Relaxed structures: Pd(001) on Mo2C(111) (ζ-Fe2N structure)

The metal film is strained to fit the substrate, and the learned potential PET-MAD placed it. DFT then relaxed the substrate's upper half and the film's two nearest planes, with the rest of the film rigid.

The substrate's slab alone (24 C and 48 Mo atoms), relaxed in r2SCAN+rVV10:
72
Lattice="-3.1715 6.9775 0 -10.868 -6.9775 0 0 0 27.2198" pbc="T T F"
Mo -11.291 0.836 5.5
Mo -4.271 0.836 5.5
C -8.293 -1.649 6.086
Mo -8.486 0.463 6.064
Mo -1.466 0.463 6.064
C -9.851 2.102 6.063
C -2.832 2.102 6.063
C -4.445 5.329 6.086
Mo -13.281 -1.49 6.278
Mo -6.261 -1.49 6.278
Mo -10.319 -1.716 6.609
Mo -3.3 -1.716 6.609
C -10.26 -3.76 6.891
Mo -8.18 -3.595 6.911
C -6.412 3.217 6.891
Mo -4.332 3.382 6.911
C -11.796 -0.235 7.039
C -4.777 -0.235 7.039
Mo -8.456 3.144 7.264
Mo -1.437 3.144 7.264
Mo -10.14 -5.774 7.472
Mo -6.292 1.204 7.472
Mo -10.313 0.91 8.03
Mo -3.293 0.91 8.03
Mo -8.18 -0.946 8.271
Mo -4.332 6.031 8.271
Mo -12.301 -1.238 8.809
Mo -5.282 -1.238 8.809
Mo -10.09 -3.168 9.06
Mo -6.242 3.809 9.06
C -10.583 -6.785 9.286
C -12.168 -3.296 9.286
C -5.149 -3.296 9.286
C -6.734 0.193 9.286
Mo -7.227 -3.429 9.51
Mo -3.379 3.549 9.51
Mo -8.13 1.666 9.888
Mo -1.111 1.666 9.888
C -8.68 -2.022 10.085
C -10.227 1.529 10.081
C -3.207 1.529 10.081
C -4.832 4.955 10.085
Mo -9.148 -5.609 10.323
Mo -5.3 1.369 10.323
Mo -10.092 -0.533 10.543
Mo -3.073 -0.533 10.543
Mo -7.218 -0.852 11.07
Mo -3.37 6.125 11.07
Mo -12.102 -2.685 11.32
Mo -5.082 -2.685 11.32
Mo -9.106 -2.999 11.904
Mo -5.258 3.979 11.904
Mo -10.103 2.051 12.103
Mo -3.083 2.051 12.103
C -10.619 -1.545 12.304
C -3.599 -1.545 12.304
Mo -11.063 -5.168 12.451
C -8.977 -5.007 12.481
Mo -7.214 1.809 12.451
C -5.129 1.971 12.481
Mo -12.096 -0.072 12.75
Mo -5.076 -0.072 12.75
Mo -9.135 -0.298 13.08
Mo -2.115 -0.299 13.08
Mo -6.913 -2.247 13.291
C -7.105 -0.141 13.262
C -8.704 3.109 13.29
C -1.684 3.109 13.29
Mo -3.065 4.731 13.291
C -3.257 6.837 13.262
Mo -11.112 -2.607 13.855
Mo -4.092 -2.607 13.855

The strained film alone (56 Pd atoms), relaxed in r2SCAN+rVV10:
56
Lattice="-3.1715 6.9775 0 -10.868 -6.9775 0 0 0 27.2198" pbc="T T F"
Pd -8.51 -4.359 15.806
Pd -10.969 -3.363 15.806
Pd -5.178 -2.864 15.806
Pd -7.637 -1.868 15.806
Pd -10.096 -0.871 15.806
Pd -4.305 -0.372 15.806
Pd -12.554 0.126 15.806
Pd -6.764 0.624 15.806
Pd -0.973 1.123 15.806
Pd -9.223 1.621 15.806
Pd -3.432 2.12 15.806
Pd -5.891 3.116 15.806
Pd -2.559 4.612 15.806
Pd -5.018 5.608 15.806
Pd -10.175 -5.107 17.848
Pd -6.843 -3.611 17.848
Pd -9.302 -2.615 17.848
Pd -3.512 -2.116 17.848
Pd -11.761 -1.618 17.848
Pd -5.97 -1.12 17.848
Pd -8.429 -0.123 17.848
Pd -2.639 0.376 17.848
Pd -10.888 0.874 17.848
Pd -5.097 1.372 17.848
Pd -7.556 2.369 17.848
Pd -1.766 2.868 17.848
Pd -4.224 3.864 17.848
Pd -3.351 6.356 17.848
Pd -8.508 -4.358 19.903
Pd -10.967 -3.361 19.903
Pd -5.176 -2.863 19.903
Pd -7.635 -1.866 19.903
Pd -10.094 -0.869 19.903
Pd -4.303 -0.371 19.903
Pd -12.552 0.128 19.903
Pd -6.762 0.626 19.903
Pd -0.972 1.124 19.903
Pd -9.221 1.623 19.903
Pd -3.43 2.121 19.903
Pd -5.889 3.118 19.903
Pd -2.557 4.613 19.903
Pd -5.016 5.61 19.903
Pd -10.174 -5.105 21.849
Pd -6.842 -3.61 21.849
Pd -9.301 -2.614 21.849
Pd -3.51 -2.115 21.849
Pd -11.759 -1.617 21.849
Pd -5.969 -1.118 21.849
Pd -8.428 -0.122 21.849
Pd -2.637 0.377 21.849
Pd -10.886 0.875 21.849
Pd -5.096 1.374 21.849
Pd -7.555 2.37 21.849
Pd -1.764 2.869 21.849
Pd -4.223 3.866 21.849
Pd -3.35 6.357 21.849
